Relaxed structures: Pm-3m LaPd3(110) on Pm-3m TmAu(110)

2 cells of LaPd3(110) on 3 of TmAu(110), with [1-10] along [1-11]; the film is strained by +2.7% and +2.7% in the plane and −1.9% along its normal. The learned potential PET-MAD placed the film on the substrate, for up to three pairs of terminations. DFT then relaxed up to 6 Å on each side of the interface, with the rest of the substrate held and the rest of the film rigid, and the same atoms of each slab alone.

The interface (15 Au, 8 La, 24 Pd and 15 Tm atoms), relaxed in r2SCAN+rVV10:
62
Lattice="3.5095 4.9633 0 -7.0191 4.9633 0 0 0 35.84" pbc="T T F"
Tm -3.511 4.962 6.71
Tm -0.001 4.962 6.71
Tm 3.509 4.962 6.71
Au -1.76 2.479 7.02
Au 1.749 2.479 7.02
Au -1.76 7.443 7.02
Au -5.265 4.957 9.204
Au -1.755 4.957 9.204
Au 1.754 4.957 9.204
Tm -0.003 2.475 9.402
Tm -3.512 7.438 9.402
Tm -0.003 7.438 9.402
Tm 0 0 11.951
Au -1.755 2.482 11.951
Au 1.755 2.482 11.951
Tm -3.51 4.963 11.951
Tm 0 4.963 11.951
Au -1.755 7.445 11.951
Tm -0.103 2.379 14.328
Tm -3.421 7.541 14.328
Au -1.761 4.96 14.445
Tm -0.006 7.444 14.472
Au 1.475 4.91 14.562
Au -5.007 5.009 14.553
Au 1.746 2.475 16.433
Tm 3.5 4.957 16.85
Au -2.041 2.018 16.856
Au -1.49 7.894 16.854
Tm -0.109 4.322 17.315
Tm -3.423 5.586 17.31
Pd 0.977 1.399 18.925
Pd 2.503 3.552 18.925
Pd -2.542 3.73 18.902
Pd -0.998 6.18 18.901
La -1.733 1.226 20.226
Pd -0.033 3.784 20.176
Pd -3.509 6.127 20.174
La -1.809 8.686 20.225
Pd 0.852 1.218 21.707
Pd -2.661 3.697 21.698
Pd 2.623 3.73 21.706
Pd -0.883 6.213 21.697
La -0.016 3.72 23.14
La -3.529 6.191 23.139
Pd 1.735 6.204 23.115
Pd -1.77 8.67 23.115
Pd 0.863 1.239 24.575
Pd -2.647 3.721 24.575
Pd 2.612 3.71 24.572
Pd -0.898 6.192 24.572
La 1.734 6.198 25.98
La -1.776 8.68 25.98
Pd -0.017 3.712 26.086
Pd -3.526 6.194 26.086
Pd 2.578 3.662 27.546
Pd -0.932 6.144 27.546
Pd 0.897 1.286 27.55
Pd -2.612 3.767 27.55
Pd 1.735 6.195 28.714
Pd -1.775 8.677 28.714
La -0.012 3.722 28.905
La -3.521 6.204 28.905

The strained slab of Pm-3m LaPd3(110) alone (8 La and 24 Pd atoms), relaxed in r2SCAN+rVV10:
32
Lattice="3.5095 4.9633 0 -7.0191 4.9633 0 0 0 23.04" pbc="T T F"
Pd 0.933 1.337 6.59
Pd 2.532 3.598 6.589
Pd -2.577 3.818 6.59
Pd -0.978 6.08 6.589
La 1.73 6.191 7.619
La -1.779 8.673 7.619
Pd -0.022 3.709 7.788
Pd -3.532 6.19 7.788
Pd 0.82 1.184 9.28
Pd -2.689 3.666 9.28
Pd 2.638 3.755 9.278
Pd -0.872 6.237 9.278
La -0.027 3.711 10.631
La -3.537 6.192 10.631
Pd 1.729 6.192 10.644
Pd -1.781 8.674 10.644
Pd 0.853 1.235 12.102
Pd -2.656 3.716 12.102
Pd 2.602 3.706 12.099
Pd -0.908 6.187 12.099
La 1.724 6.194 13.507
La -1.786 8.675 13.507
Pd -0.027 3.708 13.613
Pd -3.536 6.19 13.613
Pd 0.888 1.281 15.078
Pd 2.568 3.658 15.073
Pd -2.622 3.763 15.078
Pd -0.942 6.139 15.073
Pd 1.725 6.191 16.241
Pd -1.785 8.672 16.241
La -0.021 3.718 16.433
La -3.531 6.199 16.433

The interface (15 Au, 8 La, 24 Pd and 15 Tm atoms), relaxed in r2SCAN+rVV10:
62
Lattice="3.5095 4.9633 0 -7.0191 4.9633 0 0 0 38.4" pbc="T T F"
Tm -3.511 4.962 7.63
Tm -0.001 4.962 7.63
Tm 3.509 4.962 7.63
Au -1.76 2.479 7.939
Au 1.749 2.479 7.939
Au -1.76 7.443 7.939
Au -5.265 4.957 10.124
Au -1.755 4.957 10.124
Au 1.754 4.957 10.124
Tm -0.003 2.475 10.322
Tm -3.512 7.438 10.322
Tm -0.003 7.438 10.322
Tm 0 0 12.87
Au -1.755 2.482 12.87
Au 1.755 2.482 12.87
Tm -3.51 4.963 12.87
Tm 0 4.963 12.87
Au -1.755 7.445 12.87
Tm -0.058 2.495 15.302
Au -5.216 4.971 15.29
Tm -3.472 7.449 15.288
Au -1.798 4.909 15.446
Au 1.699 4.939 15.354
Tm -0.056 7.373 15.383
Au -5.233 7.455 17.448
Au -1.859 2.366 17.66
Tm 0.037 0.053 17.807
Au -1.754 7.311 17.766
Tm -3.544 4.917 17.92
Tm -0.083 4.771 18.261
Pd 2.398 3.719 19.786
Pd -5.323 6.134 19.834
Pd -2.243 5.403 20.193
La -1.557 1.664 20.824
La -1.787 8.47 20.853
Pd 0.051 4.14 20.993
Pd 0.85 1.342 22.407
Pd -2.613 3.843 22.401
Pd 2.681 4.032 22.43
Pd -0.747 6.419 22.431
La -3.528 6.364 23.698
Pd -1.722 1.44 23.786
Pd -5.244 3.865 23.751
La 0.045 3.885 23.892
Pd 0.896 1.406 25.249
Pd -2.614 3.888 25.249
Pd 2.651 3.888 25.249
Pd -0.859 6.369 25.249
La -1.738 1.405 26.668
La -5.247 3.886 26.668
Pd 0.039 3.916 26.74
Pd -3.47 6.398 26.74
Pd 0.961 1.497 28.03
Pd -2.548 3.978 28.03
Pd 2.612 3.834 28.208
Pd -0.897 6.316 28.208
Pd 1.669 6.224 29.427
Pd -1.84 8.706 29.427
La -0.042 3.801 29.718
La -3.551 6.282 29.718
Pd 0.528 0.888 30.584
Pd -2.982 3.37 30.584

The strained slab of Pm-3m LaPd3(110) alone (8 La and 24 Pd atoms), relaxed in r2SCAN+rVV10:
32
Lattice="3.5095 4.9633 0 -7.0191 4.9633 0 0 0 24" pbc="T T F"
Pd 2.526 4.064 6.533
Pd -1.991 5.274 7.359
La -1.74 1.499 7.642
Pd -4.238 6.62 7.646
La -5.306 3.861 7.683
Pd 0.167 3.674 7.847
Pd 0.702 1.251 9.304
Pd -2.711 3.699 9.289
Pd 2.626 3.926 9.266
Pd -0.756 6.446 9.295
La -3.516 6.313 10.546
Pd -1.783 1.352 10.646
Pd -5.299 3.839 10.608
La -0.032 3.85 10.687
Pd 0.85 1.356 12.104
Pd -2.66 3.838 12.104
Pd 2.604 3.838 12.104
Pd -0.905 6.319 12.104
La -1.784 1.355 13.523
La -5.294 3.836 13.523
Pd -0.007 3.866 13.596
Pd -3.517 6.348 13.596
Pd 0.915 1.447 14.886
Pd -2.595 3.929 14.886
Pd 2.566 3.784 15.063
Pd -0.944 6.266 15.063
Pd 1.623 6.175 16.283
Pd -1.887 8.656 16.283
La -0.088 3.751 16.573
La -3.598 6.233 16.573
Pd 0.482 0.838 17.44
Pd -3.028 3.32 17.44

The interface (15 Au, 8 La, 24 Pd and 15 Tm atoms), relaxed in r2SCAN+rVV10:
62
Lattice="3.5095 4.9633 0 -7.0191 4.9633 0 0 0 35.84" pbc="T T F"
Tm -3.511 4.962 6.581
Tm -0.001 4.962 6.581
Tm 3.509 4.962 6.581
Au -1.76 2.479 6.89
Au 1.749 2.479 6.89
Au -1.76 7.443 6.89
Au -5.265 4.957 9.075
Au -1.755 4.957 9.075
Au 1.754 4.957 9.075
Tm -0.003 2.475 9.273
Tm -3.512 7.438 9.273
Tm -0.003 7.438 9.273
Tm 0 0 11.821
Au -1.755 2.482 11.821
Au 1.755 2.482 11.821
Tm -3.51 4.963 11.821
Tm 0 4.963 11.821
Au -1.755 7.445 11.821
Tm 0 2.484 14.187
Au -5.378 4.901 14.154
Au -1.646 5.027 14.157
Au 1.758 4.965 14.267
Tm -3.537 2.599 14.383
Tm -3.484 7.33 14.386
Tm 0.152 0.327 16.637
Tm -0.142 4.651 16.631
Au -1.957 2.276 16.651
Au -5.053 7.667 16.659
Au -1.75 7.457 16.829
Tm -3.5 4.97 17.948
Pd -1.206 3.63 19.015
Pd -5.79 6.304 19.022
La 0.107 6.415 19.386
La -3.605 8.491 19.39
Pd -4.406 3.789 20.653
Pd -2.6 6.16 20.656
Pd -0.899 1.186 20.767
Pd 0.912 3.796 20.767
La -1.726 3.746 22.182
La -5.28 6.2 22.186
Pd 0 6.251 22.175
Pd -3.496 8.659 22.177
Pd -0.882 1.245 23.598
Pd -4.38 3.732 23.573
Pd 0.894 3.739 23.598
Pd -2.625 6.214 23.574
Pd -1.748 3.731 25.049
Pd -5.257 6.213 25.049
La 0.006 6.215 25.113
La -3.504 8.696 25.113
Pd -0.824 1.314 26.405
Pd 0.843 3.671 26.404
Pd -4.333 3.795 26.405
Pd -2.666 6.153 26.404
Pd 0.015 6.213 27.948
Pd -3.494 8.694 27.948
La -1.741 3.732 28.108
La -5.251 6.213 28.108
Pd -0.93 1.15 29.102
Pd -4.439 3.632 29.102
Pd 0.965 3.831 29.101
Pd -2.544 6.312 29.101

The strained slab of Pm-3m LaPd3(110) alone (8 La and 24 Pd atoms), relaxed in r2SCAN+rVV10:
32
Lattice="3.5095 4.9633 0 -7.0191 4.9633 0 0 0 23.04" pbc="T T F"
La -0.005 6.223 6.657
La -3.514 8.705 6.657
Pd -1.763 3.738 6.79
Pd -5.272 6.219 6.79
Pd 0.888 3.764 7.95
Pd -2.622 6.245 7.95
Pd -0.902 1.232 7.951
Pd -4.411 3.714 7.951
Pd -0.007 6.22 9.44
Pd -3.517 8.702 9.44
La -1.761 3.739 9.555
La -5.271 6.221 9.555
Pd -0.903 1.23 10.89
Pd -4.413 3.712 10.89
Pd 0.889 3.765 10.889
Pd -2.62 6.247 10.889
Pd -1.761 3.736 12.368
Pd -5.271 6.218 12.368
La -0.008 6.22 12.431
La -3.518 8.701 12.431
Pd -0.837 1.319 13.723
Pd 0.83 3.676 13.723
Pd -4.347 3.8 13.723
Pd -2.68 6.158 13.723
Pd 0.002 6.218 15.267
Pd -3.508 8.699 15.267
La -1.755 3.737 15.426
La -5.264 6.218 15.426
Pd -0.944 1.155 16.42
Pd -4.453 3.637 16.42
Pd 0.951 3.836 16.419
Pd -2.558 6.317 16.419
